Relaxed crystal structures

LiNiBi (F-43m), relaxed in r2SCAN+rVV10:
{"group": "F-43m", "cell": {"a": 6.015}, "sites": [["Li", "4b", 0.5, 0.5, 0.5], ["Ni", "4c", 0.25, 0.25, 0.25], ["Bi", "4a", 0, 0, 0]]}

Mg8Ni7ZnBi8 (F-43m), relaxed in r2SCAN+rVV10:
{"group": "F-43m", "cell": {"a": 12.439}, "sites": [["Zn", "4a", 0, 0, 0], ["Ni", "4b", 0.5, 0.5, 0.5], ["Ni", "24g", -0.0002, 0.25, 0.25], ["Bi", "16e", 0.1292, 0.1292, 0.1292], ["Bi", "16e", 0.6243, 0.6243, 0.6243], ["Mg", "16e", 0.3766, 0.3766, 0.3766], ["Mg", "16e", 0.8697, 0.8697, 0.8697]]}

LiNiBi (Pnma), relaxed in r2SCAN+rVV10:
{"group": "Pnma", "cell": {"a": 6.995, "b": 4.337, "c": 7.198}, "sites": [["Li", "4c", -0.0159, 0.25, 0.7078], ["Ni", "4c", 0.1308, 0.25, 0.049], ["Bi", "4c", 0.7703, 0.25, 0.1158]]}

NaNiBi (Pnma), relaxed in r2SCAN:
{"group": "Pnma", "cell": {"a": 7.745, "b": 4.546, "c": 7.194}, "sites": [["Na", "4c", -0.0223, 0.25, 0.674], ["Ni", "4c", 0.1382, 0.25, 0.06], ["Bi", "4c", 0.8066, 0.25, 0.1178]]}

Li7Ni8CuBi8 (Fm-3m), relaxed in r2SCAN+rVV10:
{"group": "Fm-3m", "cell": {"a": 11.907}, "sites": [["Cu", "4a", 0, 0, 0], ["Li", "4b", 0.5, 0.5, 0.5], ["Li", "24d", 0, 0.25, 0.25], ["Ni", "32f", 0.1165, 0.1165, 0.1165], ["Bi", "8c", 0.25, 0.25, 0.25], ["Bi", "24e", 0.2627, 0, 0]]}

NiCuBi (Fm-3m), relaxed in r2SCAN+rVV10:
{"group": "Fm-3m", "cell": {"a": 11.708}, "sites": [["Cu", "4a", 0, 0, 0], ["Cu", "4b", 0.5, 0.5, 0.5], ["Cu", "24d", 0, 0.25, 0.25], ["Ni", "32f", 0.1208, 0.1208, 0.1208], ["Bi", "8c", 0.25, 0.25, 0.25], ["Bi", "24e", 0.2682, 0, 0]]}

Ni4Cu4Bi3Sb (Fm-3m), relaxed in r2SCAN:
{"group": "Fm-3m", "cell": {"a": 11.687}, "sites": [["Cu", "4a", 0, 0, 0], ["Cu", "4b", 0.5, 0.5, 0.5], ["Cu", "24d", 0, 0.25, 0.25], ["Ni", "32f", 0.1245, 0.1245, 0.1245], ["Sb", "8c", 0.25, 0.25, 0.25], ["Bi", "24e", 0.2667, 0, 0]]}

Ni4Cu4Bi3Sb (Fm-3m), relaxed in r2SCAN+rVV10:
{"group": "Fm-3m", "cell": {"a": 11.628}, "sites": [["Cu", "4a", 0, 0, 0], ["Cu", "4b", 0.5, 0.5, 0.5], ["Cu", "24d", 0, 0.25, 0.25], ["Ni", "32f", 0.1243, 0.1243, 0.1243], ["Sb", "8c", 0.25, 0.25, 0.25], ["Bi", "24e", 0.2675, 0, 0]]}

LiNiBi (P-62m), relaxed in r2SCAN:
{"group": "P-62m", "cell": {"a": 6.522, "c": 4.428}, "sites": [["Li", "3g", 0.5158, 0, 0.5], ["Ni", "3f", 0.2221, 0, 0], ["Bi", "1b", 0, 0, 0.5], ["Bi", "2c", "1/3", "2/3", 0]]}

Li5Ni8Cu3Bi8 (R-3m), relaxed in r2SCAN+rVV10:
{"group": "R-3m", "cell": {"a": 8.363, "c": 41.642}, "sites": [["Li", "3a", 0, 0, 0], ["Li", "9e", 0.5, 0, 0], ["Li", "18h", 0.5003, 0.4997, 0.2464], ["Cu", "6c", 0, 0, 0.0714], ["Cu", "6c", 0, 0, 0.2507], ["Cu", "6c", 0, 0, 0.433], ["Ni", "6c", 0, 0, 0.1945], ["Ni", "6c", 0, 0, 0.3084], ["Ni", "18h", 0.1618, 0.8382, 0.2661], ["Ni", "18h", 0.8426, 0.1574, 0.2296], ["Bi", "6c", 0, 0, 0.1326], ["Bi", "6c", 0, 0, 0.3717], ["Bi", "18h", 0.8279, 0.1721, 0.2927], ["Bi", "18h", 0.1743, 0.8257, 0.2007]]}

Li6Mg5Ni14Cu4Bi16 (R-3m), relaxed in r2SCAN+rVV10:
{"group": "R-3m", "cell": {"a": 8.518, "c": 41.449}, "sites": [["Mg", "3a", 0, 0, 0], ["Mg", "3b", 0, 0, 0.5], ["Mg", "9e", 0.5, 0, 0], ["Li", "18h", 0.4972, 0.5028, 0.2449], ["Cu", "6c", 0, 0, 0.2492], ["Cu", "6c", 0, 0, 0.3078], ["Ni", "6c", 0, 0, 0.1914], ["Ni", "18h", 0.1541, 0.8459, 0.2686], ["Ni", "18h", 0.846, 0.154, 0.2287], ["Bi", "6c", 0, 0, 0.128], ["Bi", "6c", 0, 0, 0.3796], ["Bi", "18h", 0.8187, 0.1813, 0.2895], ["Bi", "18h", 0.1682, 0.8318, 0.2037]]}

Li6Mg5Ni14Cu4Bi16 (R-3m), relaxed in r2SCAN:
{"group": "R-3m", "cell": {"a": 8.565, "c": 41.686}, "sites": [["Mg", "3a", 0, 0, 0], ["Mg", "3b", 0, 0, 0.5], ["Mg", "9e", 0.5, 0, 0], ["Li", "18h", 0.4975, 0.5025, 0.245], ["Cu", "6c", 0, 0, 0.2493], ["Cu", "6c", 0, 0, 0.3078], ["Ni", "6c", 0, 0, 0.1915], ["Ni", "18h", 0.1539, 0.8461, 0.2688], ["Ni", "18h", 0.8463, 0.1537, 0.2289], ["Bi", "6c", 0, 0, 0.128], ["Bi", "6c", 0, 0, 0.3795], ["Bi", "18h", 0.8193, 0.1807, 0.2896], ["Bi", "18h", 0.1678, 0.8322, 0.204]]}

Li4Mg7Co2Ni12Cu4Bi16 (R-3m), relaxed in r2SCAN:
{"group": "R-3m", "cell": {"a": 8.543, "c": 42.201}, "sites": [["Mg", "3a", 0, 0, 0], ["Li", "3b", 0, 0, 0.5], ["Li", "9e", 0.5, 0, 0], ["Mg", "18h", 0.4986, 0.5014, 0.2457], ["Cu", "6c", 0, 0, 0.2502], ["Cu", "6c", 0, 0, 0.3085], ["Co", "6c", 0, 0, 0.193], ["Ni", "18h", 0.1565, 0.8435, 0.2666], ["Ni", "18h", 0.8472, 0.1528, 0.2301], ["Bi", "6c", 0, 0, 0.1307], ["Bi", "6c", 0, 0, 0.3761], ["Bi", "18h", 0.8255, 0.1745, 0.292], ["Bi", "18h", 0.1687, 0.8313, 0.2013]]}

Li6Mg5Ni14Cu4Bi16 (R-3m), relaxed in r2SCAN+rVV10:
{"group": "R-3m", "cell": {"a": 4.181, "c": 169.52}, "sites": [["Mg", "3a", 0, 0, 0], ["Mg", "6c", 0, 0, 0.7516], ["Mg", "6c", 0, 0, 0.8158], ["Li", "6c", 0, 0, 0.6879], ["Li", "6c", 0, 0, 0.0636], ["Li", "6c", 0, 0, 0.4395], ["Cu", "6c", 0, 0, 0.3758], ["Cu", "6c", 0, 0, 0.1271], ["Ni", "6c", 0, 0, 0.329], ["Ni", "6c", 0, 0, 0.0469], ["Ni", "6c", 0, 0, 0.7047], ["Ni", "6c", 0, 0, 0.4225], ["Ni", "6c", 0, 0, 0.0806], ["Ni", "6c", 0, 0, 0.7986], ["Ni", "6c", 0, 0, 0.4563], ["Bi", "6c", 0, 0, 0.3448], ["Bi", "6c", 0, 0, 0.0315], ["Bi", "6c", 0, 0, 0.72], ["Bi", "6c", 0, 0, 0.4067], ["Bi", "6c", 0, 0, 0.0964], ["Bi", "6c", 0, 0, 0.7831], ["Bi", "6c", 0, 0, 0.4717], ["Bi", "6c", 0, 0, 0.1605]]}
